Relaxed structures from a DFT study of interstitial H in amorphous In-Ga-Sn-Zn oxide (In:Ga:Sn:Zn = 2:1:1:2)

They can include metastable forms and reference structures, such as a clean host or a free molecule. Learned potentials proposed many of the starting structures, and made any amorphous part.

A periodic cell (Ga10HIn20O85Sn10Zn20, charge -1), relaxed in HSE06:
146
Lattice="12.0614 0 0 0 12.0614 0 0 0 12.0614" pbc="T T T"
O 10.245 9.613 0.01
O 5.024 10.421 0.026
Sn 0.145 10.247 0.138
In 5.441 1.534 0.163
O 1.929 2.813 0.15
O 0.516 8.189 0.247
O 2.696 5.775 0.435
O 7.295 2.513 0.529
O 3.521 0.536 0.554
O 3.654 8.255 0.819
O 11.291 3.006 0.941
Ga 2.053 7.425 0.892
In 1.133 4.523 0.978
Zn 6.669 10.184 0.971
O 6.62 7.922 1.079
O 6.523 5.091 1.431
Zn 11.597 1.155 1.496
O 4.615 2.928 1.612
O 6.135 0.143 1.675
Zn 8.311 0.31 1.752
Sn 2.83 2.055 1.817
Zn 4.115 11.007 1.797
O 9.944 7.403 1.929
In 7.976 6.492 2.033
Ga 4.99 7.993 2.015
Zn 9.694 9.374 2
Ga 10.479 3.985 2.219
O 11.957 10.072 2.155
O 8.024 10.355 2.233
Zn 7.366 3.405 2.34
O 11.792 5.255 2.328
Zn 4.847 4.653 2.424
O 8.869 4.651 2.546
O 1.202 1.123 2.576
O 1.612 7.44 2.701
O 10.143 0.593 2.755
O 2.174 3.795 2.75
O 5.174 9.494 3.046
O 2.544 10.5 3.057
O 3.786 0.752 3.178
O 4.413 6.59 3.15
Ga 1.257 9.23 3.249
O 7.804 1.675 3.289
In 11.473 6.856 3.514
In 5.865 0.719 3.63
Zn 10.956 11.121 3.566
O 10.824 3.071 3.804
O 7.361 7.336 3.881
O 9.615 9.768 4.028
Sn 2.095 0.133 4.132
O 5.977 4.438 4.099
Ga 9.491 1.713 4.179
In 7.451 9.588 4.202
Ga 2.637 6.681 4.318
In 0.887 3.594 4.361
O 12.032 8.622 4.464
O 1.034 5.803 4.798
O 0.371 11.405 4.838
Sn 5.678 6.309 4.868
O 2.574 8.455 4.926
O 6.052 11.043 4.954
O 1.995 1.933 5.088
O 10.223 6.129 5.115
In 4.276 9.708 5.087
O 5.452 1.762 5.335
Zn 9.97 4.195 5.323
O 3.785 5.777 5.523
O 8.616 2.9 5.58
Zn 8.478 6.94 5.567
O 10.229 0.94 5.733
O 5.599 8.135 5.743
Zn 10.367 9.15 5.665
O 3.081 11.402 5.744
In 6.603 3.45 5.937
O 11.802 3.877 6.108
O 7.075 5.662 6.231
Zn 1.12 8.792 6.153
O 8.373 8.826 6.206
In 3.601 2.085 6.37
Ga 11.654 12.035 6.377
Zn 6.161 0.172 6.633
In 11.875 5.996 6.691
O 8.104 11.698 6.664
O 11.451 8.04 6.976
O 10.776 10.57 7.045
Sn 8.954 1.313 7.349
O 4.85 3.589 7.334
O 2.144 3.275 7.447
O 3.87 9.315 7.406
In 3.238 5.072 7.496
H 8.544 5.806 7.468
O 7.081 1.957 7.555
Ga 8.261 10.116 7.557
O 4.475 0.694 7.708
O 0.413 0.899 7.687
O 1.691 6.567 7.682
O 9.43 5.913 7.846
Sn 0.19 2.924 7.875
In 5.622 8.294 7.911
O 1.324 9.749 7.941
In 3.01 11.216 7.895
O 10.197 2.683 8.022
O 6.517 10.271 8.263
Zn 2.644 8.172 8.365
O 11.738 4.873 8.527
O 4.644 6.32 8.459
Sn 11.454 9.386 8.555
Sn 6.515 5.32 8.764
O 7.266 7.34 8.857
In 5.483 2.12 9.004
Zn 9.736 4.346 8.953
O 9.337 9.48 8.977
Zn 9.258 7.377 9.224
O 9.073 0.404 9.287
In 0.853 6.135 9.743
O 11.327 7.702 9.724
O 2.156 0.855 9.821
O 2.499 4.623 9.794
O 3.867 10.917 9.791
O 0.386 2.639 9.907
Zn 0.207 0.606 10.033
O 6.87 3.295 10.04
O 11.446 10.775 10.029
O 5.26 8.656 10.104
O 2.512 7.528 10.207
Sn 5.851 10.673 10.179
O 6.263 0.566 10.429
Ga 2.377 2.75 10.39
O 4.228 2.533 10.599
Sn 9.373 10.878 10.642
O 9.436 3.639 10.671
In 3.836 5.949 10.681
In 8.321 1.874 10.765
O 5.868 5.821 10.826
In 6.922 7.735 11.029
Zn 11.244 3.558 11.138
Zn 3.578 9.116 11.117
O 7.572 9.964 11.068
Ga 2.869 11.85 11.09
O 8.853 6.919 11.151
O 11.929 5.475 11.507
O 2.034 10.312 11.62
Zn 6.748 4.267 11.741
In 10.731 7.273 11.916
O 0.014 0.157 12.008
O 9.026 0.274 11.969
